Relaxed structures from a DFT study of Pt3Si (C2/m)

They can include metastable forms and reference structures, such as a clean host or a free molecule. Learned potentials proposed many of the starting structures, and made any amorphous part.

A crystal (Pt3Si), relaxed in rev-vdW-DF2:
{"group": "Pnma", "cell": {"a": 5.56, "b": 7.704, "c": 5.617}, "sites": [["Pt", "4c", 0.017, 0.25, 0.5522], ["Pt", "8d", 0.181, 0.0374, 0.1828], ["Si", "4c", 0.0533, 0.75, 0.024]]}

A crystal (Pt3Si), relaxed in rev-vdW-DF2:
{"group": "C2/m", "cell": {"a": 7.731, "b": 7.873, "c": 5.415, "beta": 133.16}, "sites": [["Pt", "4g", 0, 0.274, 0], ["Pt", "4h", 0, 0.185, 0.5], ["Pt", "4i", 0.2175, 0.5, 0.8636], ["Si", "4i", 0.2148, 0.5, 0.4262]]}
